Relaxed structures from a DFT study of Al(N(CH3)2)(iPr-amd) adsorbed on Al/Ni-terminated NiAl(110)

They can include metastable forms and reference structures, such as a clean host or a free molecule. Learned potentials proposed many of the starting structures, and made any amorphous part.

A slab (Al57C10H23N3Ni56), relaxed in rev-vdW-DF2 with the first 56 atoms held:
149
Lattice="14.112 0 0 -4.704 11.6418 0 0 0 25" pbc="T T F"
Ni 0 0 6
Ni 7.056 0 6
Al 4.704 0.832 6
Al 11.76 0.832 6
Ni 2.352 1.663 6
Ni 9.408 1.663 6
Al 0 2.495 6
Al 7.056 2.495 6
Ni 4.704 3.326 6
Ni 11.76 3.326 6
Al 2.352 4.158 6
Al 9.408 4.158 6
Ni 0 4.989 6
Ni 7.056 4.989 6
Al -2.352 5.821 6
Al 4.704 5.821 6
Ni 2.352 6.652 6
Ni 9.408 6.652 6
Al 0 7.484 6
Al 7.056 7.484 6
Ni -2.352 8.316 6
Ni 4.704 8.316 6
Al 2.352 9.147 6
Al 9.408 9.147 6
Ni 0 9.979 6
Ni 7.056 9.979 6
Al -2.352 10.81 6
Al 4.704 10.81 6
Ni 3.528 0 8.037
Ni 10.584 0 8.037
Al 1.176 0.832 8.037
Al 8.232 0.832 8.037
Ni 5.88 1.663 8.037
Ni 12.936 1.663 8.037
Al 3.528 2.495 8.037
Al 10.584 2.495 8.037
Ni 1.176 3.326 8.037
Ni 8.232 3.326 8.037
Al -1.176 4.158 8.037
Al 5.88 4.158 8.037
Ni 3.528 4.989 8.037
Ni 10.584 4.989 8.037
Al 1.176 5.821 8.037
Al 8.232 5.821 8.037
Ni -1.176 6.652 8.037
Ni 5.88 6.652 8.037
Al 3.528 7.484 8.037
Al 10.584 7.484 8.037
Ni 1.176 8.316 8.037
Ni 8.232 8.316 8.037
Al -1.176 9.147 8.037
Al 5.88 9.147 8.037
Ni -3.528 9.979 8.037
Ni 3.528 9.979 8.037
Al 1.176 10.81 8.037
Al 8.232 10.81 8.037
Ni 7.063 0.003 10.036
Ni 14.105 0.004 10.036
Ni 9.41 1.665 10.042
Ni 11.758 3.323 10.044
Ni 0.005 4.978 10.049
Ni 7.057 4.993 10.036
Ni 2.354 6.649 10.041
Ni 9.408 6.655 10.044
Ni -2.355 8.315 10.045
Ni 4.708 8.316 10.039
Ni -0.003 9.974 10.034
Ni 7.054 9.978 10.044
Al 4.708 0.828 10.07
Al 11.756 0.829 10.072
Ni 2.374 1.696 10.095
Al 0.003 2.494 10.074
Al 7.058 2.501 10.059
Ni 4.677 3.313 10.083
Al 2.349 4.16 10.061
Al 9.409 4.161 10.074
Al 4.705 5.818 10.073
Al 11.758 5.821 10.069
Al -0.005 7.485 10.069
Al 7.057 7.485 10.075
Al 9.406 9.15 10.076
Al 2.353 9.15 10.071
Al -2.36 10.815 10.057
Al 4.705 10.81 10.077
Ni 5.901 1.659 11.972
Ni 12.918 1.664 11.995
Ni 8.231 3.324 11.993
Ni 1.189 3.374 12.046
Ni 3.5 4.97 11.993
Ni 10.585 4.995 12
Ni -1.191 6.663 11.995
Ni 5.882 6.657 12.001
Ni 1.176 8.323 11.993
Ni 8.231 8.317 12.002
Ni -3.526 9.989 11.996
Ni 3.526 9.976 12.001
Ni -1.178 11.629 11.966
Ni 5.88 11.64 12.005
Al 1.167 0.848 12.137
Al 5.888 4.166 12.146
Al 8.235 0.828 12.197
Al 10.575 2.496 12.189
Al -1.175 4.169 12.172
Al 1.152 5.848 12.163
Al 8.231 5.82 12.199
Al 3.532 7.481 12.158
Al 10.578 7.491 12.199
Al 5.878 9.148 12.201
Al -1.178 9.151 12.192
Al 1.174 10.817 12.191
Al 8.233 10.811 12.194
Al 3.578 2.444 12.482
Al 1.831 3.793 14.292
N 3.377 2.611 14.519
H 2.242 0.818 14.746
H 3.325 6.656 14.72
H 4.73 4.236 14.766
H -0.516 1.367 14.856
H 12.11 3.468 14.877
H 1.083 7.801 14.919
H 3.973 0.649 15.101
H 5.433 2.624 15.085
C 3.106 1.326 15.197
C 4.526 3.244 15.199
N 2.001 5.321 15.488
H 2.461 8.722 15.553
C 2.734 6.578 15.655
C 1.844 7.825 15.714
N 0.614 3.637 15.816
C -0.48 1.45 15.954
C 12.248 3.548 15.966
H 12.193 4.613 16.232
H 0.433 0.957 16.316
H 2.898 1.496 16.269
H 4.313 3.367 16.276
C 1.028 4.832 16.27
H 12.764 0.908 16.356
C -0.53 2.915 16.377
H 11.408 3.027 16.451
H 4.426 5.686 16.712
H 1.34 7.935 16.685
C 3.75 6.546 16.803
H 4.359 7.462 16.778
H -0.344 6.212 17.153
H -0.454 2.948 17.481
C 0.447 5.516 17.472
H 3.262 6.497 17.788
H 1.208 6.096 18.005
H 0 4.791 18.162

A slab (Al57C10H23N3Ni56), relaxed in rev-vdW-DF2 with the first 56 atoms held:
149
Lattice="14.112 0 0 -4.704 11.6418 0 0 0 25" pbc="T T F"
Ni 0 0 6
Ni 7.056 0 6
Al 4.704 0.832 6
Al 11.76 0.832 6
Ni 2.352 1.663 6
Ni 9.408 1.663 6
Al 0 2.495 6
Al 7.056 2.495 6
Ni 4.704 3.326 6
Ni 11.76 3.326 6
Al 2.352 4.158 6
Al 9.408 4.158 6
Ni 0 4.989 6
Ni 7.056 4.989 6
Al -2.352 5.821 6
Al 4.704 5.821 6
Ni 2.352 6.652 6
Ni 9.408 6.652 6
Al 0 7.484 6
Al 7.056 7.484 6
Ni -2.352 8.316 6
Ni 4.704 8.316 6
Al 2.352 9.147 6
Al 9.408 9.147 6
Ni 0 9.979 6
Ni 7.056 9.979 6
Al -2.352 10.81 6
Al 4.704 10.81 6
Ni 3.528 0 8.037
Ni 10.584 0 8.037
Al 1.176 0.832 8.037
Al 8.232 0.832 8.037
Ni 5.88 1.663 8.037
Ni 12.936 1.663 8.037
Al 3.528 2.495 8.037
Al 10.584 2.495 8.037
Ni 1.176 3.326 8.037
Ni 8.232 3.326 8.037
Al -1.176 4.158 8.037
Al 5.88 4.158 8.037
Ni 3.528 4.989 8.037
Ni 10.584 4.989 8.037
Al 1.176 5.821 8.037
Al 8.232 5.821 8.037
Ni -1.176 6.652 8.037
Ni 5.88 6.652 8.037
Al 3.528 7.484 8.037
Al 10.584 7.484 8.037
Ni 1.176 8.316 8.037
Ni 8.232 8.316 8.037
Al -1.176 9.147 8.037
Al 5.88 9.147 8.037
Ni -3.528 9.979 8.037
Ni 3.528 9.979 8.037
Al 1.176 10.81 8.037
Al 8.232 10.81 8.037
Ni 7.063 0.003 10.036
Ni 14.105 0.004 10.036
Ni 9.409 1.665 10.042
Ni 11.758 3.324 10.044
Ni 0.004 4.977 10.049
Ni 7.057 4.993 10.036
Ni 2.354 6.649 10.041
Ni 9.408 6.655 10.044
Ni -2.355 8.315 10.044
Ni 4.707 8.316 10.039
Ni -0.003 9.974 10.034
Ni 7.053 9.978 10.044
Al 4.707 0.828 10.07
Al 11.755 0.829 10.072
Ni 2.373 1.696 10.095
Al 0.001 2.493 10.072
Al 7.058 2.501 10.059
Ni 4.678 3.313 10.082
Al 2.349 4.16 10.061
Al 9.409 4.16 10.074
Al 4.706 5.818 10.072
Al 11.758 5.821 10.07
Al -0.004 7.484 10.069
Al 7.057 7.485 10.075
Al 9.405 9.15 10.075
Al 2.353 9.15 10.071
Al -2.36 10.815 10.057
Al 4.705 10.81 10.077
Ni 5.899 1.659 11.974
Ni 12.918 1.664 11.995
Ni 8.231 3.324 11.993
Ni 1.185 3.372 12.043
Ni 3.502 4.972 11.99
Ni 10.584 4.995 12
Ni -1.191 6.664 11.995
Ni 5.881 6.657 12.001
Ni 1.175 8.323 11.993
Ni 8.231 8.317 12.002
Ni -3.526 9.989 11.996
Ni 3.525 9.976 12.002
Ni -1.179 11.629 11.966
Ni 5.88 11.64 12.005
Al 1.167 0.847 12.138
Al 5.887 4.166 12.147
Al 8.235 0.828 12.197
Al 10.575 2.496 12.188
Al -1.177 4.169 12.173
Al 1.152 5.846 12.162
Al 8.23 5.82 12.198
Al 3.531 7.481 12.161
Al 10.578 7.491 12.199
Al 5.878 9.148 12.2
Al -1.178 9.151 12.191
Al 1.173 10.817 12.191
Al 8.232 10.81 12.193
Al 3.575 2.447 12.485
Al 1.796 3.764 14.297
N 3.364 2.61 14.521
H 2.266 0.794 14.742
H 3.231 6.656 14.723
H -0.518 1.303 14.846
H 4.684 4.262 14.771
H 12.084 3.389 14.888
H 0.959 7.744 14.934
H 3.998 0.662 15.109
H 5.418 2.665 15.095
C 3.116 1.321 15.199
C 4.498 3.267 15.204
N 1.942 5.29 15.497
H 2.319 8.701 15.554
C 2.646 6.564 15.66
C 1.726 7.789 15.723
N 0.585 3.582 15.821
C -0.479 1.378 15.945
C 12.222 3.458 15.979
H 12.774 0.822 16.346
H 0.442 0.894 16.299
H 2.896 1.486 16.269
H 4.279 3.387 16.28
H 12.153 4.52 16.257
C 0.979 4.782 16.279
C -0.546 2.839 16.38
H 11.389 2.92 16.458
H 4.363 5.713 16.711
H 1.227 7.89 16.698
C 3.669 6.558 16.802
H 4.258 7.487 16.771
H -0.408 6.141 17.172
H -0.468 2.864 17.485
C 0.391 5.451 17.485
H 3.187 6.502 17.791
H 1.145 6.035 18.021
H -0.048 4.716 18.171

A slab (Al57C10H23N3Ni56), relaxed in rev-vdW-DF2 with the first 56 atoms held:
149
Lattice="14.112 0 0 -4.704 11.6418 0 0 0 25" pbc="T T F"
Ni 0 0 6
Ni 7.056 0 6
Al 4.704 0.832 6
Al 11.76 0.832 6
Ni 2.352 1.663 6
Ni 9.408 1.663 6
Al 0 2.495 6
Al 7.056 2.495 6
Ni 4.704 3.326 6
Ni 11.76 3.326 6
Al 2.352 4.158 6
Al 9.408 4.158 6
Ni 0 4.989 6
Ni 7.056 4.989 6
Al -2.352 5.821 6
Al 4.704 5.821 6
Ni 2.352 6.652 6
Ni 9.408 6.652 6
Al 0 7.484 6
Al 7.056 7.484 6
Ni -2.352 8.316 6
Ni 4.704 8.316 6
Al 2.352 9.147 6
Al 9.408 9.147 6
Ni 0 9.979 6
Ni 7.056 9.979 6
Al -2.352 10.81 6
Al 4.704 10.81 6
Ni 3.528 0 8.037
Ni 10.584 0 8.037
Al 1.176 0.832 8.037
Al 8.232 0.832 8.037
Ni 5.88 1.663 8.037
Ni 12.936 1.663 8.037
Al 3.528 2.495 8.037
Al 10.584 2.495 8.037
Ni 1.176 3.326 8.037
Ni 8.232 3.326 8.037
Al -1.176 4.158 8.037
Al 5.88 4.158 8.037
Ni 3.528 4.989 8.037
Ni 10.584 4.989 8.037
Al 1.176 5.821 8.037
Al 8.232 5.821 8.037
Ni -1.176 6.652 8.037
Ni 5.88 6.652 8.037
Al 3.528 7.484 8.037
Al 10.584 7.484 8.037
Ni 1.176 8.316 8.037
Ni 8.232 8.316 8.037
Al -1.176 9.147 8.037
Al 5.88 9.147 8.037
Ni -3.528 9.979 8.037
Ni 3.528 9.979 8.037
Al 1.176 10.81 8.037
Al 8.232 10.81 8.037
Ni 7.063 0.004 10.037
Ni 14.105 0.002 10.038
Ni 9.41 1.664 10.043
Ni 11.755 3.322 10.045
Al 2.355 4.165 10.048
Ni 0.005 4.978 10.043
Ni 7.056 4.994 10.037
Ni 2.356 6.654 10.041
Ni 9.408 6.655 10.044
Ni -2.356 8.314 10.045
Ni 4.706 8.314 10.043
Ni -0.002 9.975 10.036
Ni 7.053 9.978 10.046
Al 4.708 0.828 10.071
Al 11.757 0.829 10.075
Ni 2.374 1.695 10.091
Al -0.004 2.488 10.065
Al 7.059 2.502 10.059
Ni 4.678 3.313 10.085
Al 9.408 4.161 10.075
Al 4.704 5.818 10.078
Al 11.757 5.82 10.068
Al -0.005 7.486 10.07
Al 7.056 7.485 10.076
Al 9.405 9.149 10.076
Al 2.354 9.152 10.071
Al -2.36 10.815 10.058
Al 4.706 10.809 10.079
Ni 5.904 1.659 11.974
Ni 12.921 1.665 12.001
Ni 8.232 3.324 11.994
Ni 1.195 3.37 11.999
Ni 3.486 4.965 12
Ni 10.585 4.994 12.001
Ni -1.194 6.662 11.994
Ni 5.881 6.656 12.003
Ni 1.178 8.329 11.994
Ni 8.231 8.319 12.002
Ni -3.526 9.989 11.996
Ni 3.524 9.974 12.004
Ni -1.178 11.627 11.968
Ni 5.88 11.64 12.007
Al 1.167 0.848 12.143
Al 5.885 4.166 12.147
Al 8.237 0.828 12.198
Al 10.578 2.497 12.192
Al -1.173 4.167 12.166
Al 8.231 5.82 12.199
Al 1.15 5.854 12.152
Al 3.53 7.477 12.178
Al 10.577 7.491 12.2
Al -1.178 9.149 12.191
Al 5.879 9.148 12.201
Al 1.174 10.819 12.194
Al 8.234 10.813 12.2
Al 3.585 2.437 12.482
Al 1.839 3.823 14.224
N 3.36 2.638 14.515
H 2.148 0.901 14.779
H 4.722 4.255 14.77
H -0.721 2.027 14.854
H 3.146 6.683 14.947
H 0.861 7.736 14.927
H 3.875 0.659 15.127
H 5.412 2.642 15.11
H 11.963 4.124 15.088
C 3.04 1.377 15.216
C 4.506 3.267 15.205
N 0.456 3.532 15.545
N 1.803 5.268 15.509
H 11.266 2.611 15.703
C -0.686 2.646 15.773
C 2.461 6.542 15.805
C 1.519 7.752 15.81
H 2.111 8.679 15.764
C 12.067 3.349 15.864
C 0.752 4.701 16.131
H 2.844 1.573 16.285
H 4.278 3.4 16.278
H 0.894 7.797 16.714
H 0.481 1.135 16.828
H 11.893 3.815 16.845
H -0.824 5.917 16.913
H 12.83 0.966 17.011
C -0.457 1.692 16.95
H 4.05 5.65 17.006
C 3.341 6.488 17.06
H 3.918 7.42 17.149
C 0.006 5.299 17.288
H -0.413 2.234 17.908
H -0.413 4.514 17.927
H 0.66 5.938 17.89
H 2.745 6.374 17.978

A slab (Al57C10H23N3Ni56), relaxed in rev-vdW-DF2 with the first 56 atoms held:
149
Lattice="14.112 0 0 -4.704 11.6418 0 0 0 25" pbc="T T F"
Ni 0 0 6
Ni 7.056 0 6
Al 4.704 0.832 6
Al 11.76 0.832 6
Ni 2.352 1.663 6
Ni 9.408 1.663 6
Al 0 2.495 6
Al 7.056 2.495 6
Ni 4.704 3.326 6
Ni 11.76 3.326 6
Al 2.352 4.158 6
Al 9.408 4.158 6
Ni 0 4.989 6
Ni 7.056 4.989 6
Al -2.352 5.821 6
Al 4.704 5.821 6
Ni 2.352 6.652 6
Ni 9.408 6.652 6
Al 0 7.484 6
Al 7.056 7.484 6
Ni -2.352 8.316 6
Ni 4.704 8.316 6
Al 2.352 9.147 6
Al 9.408 9.147 6
Ni 0 9.979 6
Ni 7.056 9.979 6
Al -2.352 10.81 6
Al 4.704 10.81 6
Ni 3.528 0 8.037
Ni 10.584 0 8.037
Al 1.176 0.832 8.037
Al 8.232 0.832 8.037
Ni 5.88 1.663 8.037
Ni 12.936 1.663 8.037
Al 3.528 2.495 8.037
Al 10.584 2.495 8.037
Ni 1.176 3.326 8.037
Ni 8.232 3.326 8.037
Al -1.176 4.158 8.037
Al 5.88 4.158 8.037
Ni 3.528 4.989 8.037
Ni 10.584 4.989 8.037
Al 1.176 5.821 8.037
Al 8.232 5.821 8.037
Ni -1.176 6.652 8.037
Ni 5.88 6.652 8.037
Al 3.528 7.484 8.037
Al 10.584 7.484 8.037
Ni 1.176 8.316 8.037
Ni 8.232 8.316 8.037
Al -1.176 9.147 8.037
Al 5.88 9.147 8.037
Ni -3.528 9.979 8.037
Ni 3.528 9.979 8.037
Al 1.176 10.81 8.037
Al 8.232 10.81 8.037
Ni 7.061 0.002 10.034
Ni 2.356 1.66 10.036
Ni 9.411 1.664 10.046
Ni 4.708 3.329 10.039
Ni 11.76 3.325 10.041
Ni -0.003 4.985 10.033
Ni 7.052 4.987 10.037
Ni 2.356 6.655 10.037
Ni 9.403 6.657 10.037
Ni 4.703 8.318 10.041
Ni 7.058 9.976 10.046
Al 4.711 0.833 10.063
Al 11.76 0.831 10.071
Al 0 2.491 10.069
Al 7.06 2.496 10.073
Al 2.352 4.16 10.073
Al 9.407 4.158 10.073
Al 4.703 5.822 10.074
Al 11.754 5.825 10.058
Al 0.001 7.482 10.071
Al 7.05 7.482 10.07
Ni -2.333 8.348 10.095
Al 9.411 9.145 10.074
Al 2.353 9.152 10.06
Ni -0.026 9.968 10.081
Al -2.36 10.807 10.081
Al 4.707 10.813 10.074
Ni 9.411 11.621 10.06
Ni 3.533 0.005 11.975
Ni 10.585 0.008 12.005
Ni 5.882 1.669 11.995
Ni 12.932 1.672 11.994
Ni 1.175 3.325 11.994
Ni 8.232 3.324 12.001
Ni 3.526 4.991 11.999
Ni 10.586 4.996 11.994
Ni -1.18 6.648 11.97
Ni 5.875 6.65 11.999
Ni 1.188 8.313 11.975
Ni 8.208 8.313 11.993
Ni 3.527 9.976 11.992
Al 10.578 7.49 12.136
Ni -3.548 9.998 12.081
Al 1.194 10.818 12.147
Al 1.172 0.832 12.162
Al 8.231 0.831 12.197
Al 3.532 2.5 12.166
Al 10.584 2.502 12.198
Al -1.175 4.164 12.189
Al 5.88 4.16 12.2
Al 1.172 5.823 12.19
Al 8.228 5.814 12.172
Al 3.527 7.483 12.197
Al 5.866 9.152 12.182
Al 8.22 10.822 12.193
Al -1.139 9.132 12.488
Al -3.167 9.953 14.407
N -1.331 9.25 14.523
H 7.697 8.047 14.601
H -1.834 7.19 14.73
H -0.466 11.187 14.688
H 2.758 1.552 14.768
H 0.106 1.903 14.803
H 9.871 6.603 14.877
H -0.146 7.587 15.119
H 0.646 9.84 15.058
C -1.188 7.944 15.201
C -0.395 10.197 15.163
C 7.648 8.145 15.698
C 2.668 1.614 15.864
C 0.15 1.822 15.9
H 7.176 9.114 15.923
N 9.897 9.157 15.859
N -3.462 11.243 15.865
C 9.697 6.699 15.96
H 2.699 2.678 16.138
H 6.997 7.343 16.078
H 13.317 1.37 16.238
H -0.625 10.3 16.239
C 1.359 0.987 16.334
H 3.539 1.115 16.309
H 0.215 2.842 16.31
H 9.031 5.875 16.256
H -1.455 8.033 16.269
C 9.054 8.041 16.298
H 10.658 6.571 16.477
C 9.905 10.331 16.506
H 1.394 0.973 17.44
H 8.965 8.092 17.399
H 8.082 10.413 17.63
C 9.16 10.566 17.788
H 9.312 11.577 18.175
H 9.482 9.844 18.552
